Relaxed point defects in GaMn2Pt5 (Cmmm)

Each is one defect in a periodic cell, named by the atoms that it adds and removes. Nearby atoms may have rearranged, and its site needn't be the most stable one. Unless it was free, the lattice is the bulk crystal's, which may come from another functional.

One Mn vacancy (Ga8Mn15Pt40, net moment 68.5 μB), relaxed in r2SCAN:
63
Lattice="7.3578 0 7.9584 -7.3578 -8.1302 0 -14.7155 -16.2603 -15.9168" pbc="T T T"
Ga -18.398 -20.329 -15.908
Pt -16.753 -20.327 -13.927
Pt -13.057 -16.259 -13.927
Ga -18.398 -20.329 -11.946
Pt -14.716 -20.321 -11.936
Pt -16.552 -18.288 -11.936
Pt -12.88 -18.288 -11.936
Pt -13.104 -16.263 -9.964
Mn -14.716 -22.155 -9.928
Mn -14.716 -18.508 -9.933
Mn -11.037 -18.094 -9.948
Mn -11.037 -14.426 -9.948
Pt -9.411 -12.195 -9.948
Pt -12.88 -18.301 -7.956
Ga -14.716 -16.265 -7.965
Pt -11.044 -16.261 -7.959
Pt -9.193 -10.171 -7.956
Pt -12.881 -22.355 -7.934
Ga -7.358 -16.159 -7.898
Pt -9.192 -14.225 -7.934
Ga -11.033 -12.199 -7.95
Pt -7.358 -12.225 -7.926
Pt -12.697 -20.352 -5.969
Mn -11.039 -18.115 -5.969
Pt -9.016 -16.259 -5.969
Mn -11.037 -14.418 -5.969
Pt -9.377 -12.222 -5.969
Mn -7.358 -10.372 -5.969
Pt -5.734 -8.136 -5.969
Ga -7.358 -16.159 -4.039
Pt -9.192 -14.225 -4.003
Pt -5.523 -14.225 -4.003
Ga -11.033 -12.199 -3.988
Pt -7.358 -12.225 -4.012
Pt -9.193 -10.171 -3.982
Pt -5.523 -10.171 -3.982
Ga -7.358 -8.135 -3.972
Pt -3.686 -8.131 -3.979
Pt -8.97 -16.263 -2.005
Mn -7.358 -14.025 -2.01
Pt -5.304 -12.195 -1.99
Mn -7.358 -10.378 -2.005
Mn -3.679 -9.964 -1.99
Pt -5.746 -8.133 -1.974
Mn -3.679 -6.296 -1.99
Pt -2.054 -4.065 -1.99
Pt -5.526 -14.232 -0.004
Pt -7.358 -12.191 -0.002
Pt -5.522 -10.158 -0.001
Pt -3.671 -8.131 0
Pt -1.832 -6.101 -0.004
Pt -1.836 -2.028 -0.001
Pt -5.32 -12.197 1.99
Mn -3.676 -9.985 1.99
Pt -1.624 -8.136 1.99
Mn -3.678 -6.287 1.99
Mn 0 -5.907 1.99
Mn 0 -2.194 1.99
Pt -3.671 -8.131 3.98
Pt -1.832 -6.101 3.983
Pt 1.832 -6.101 3.983
Pt -1.612 -8.133 5.985
Pt 2.054 -4.065 5.969
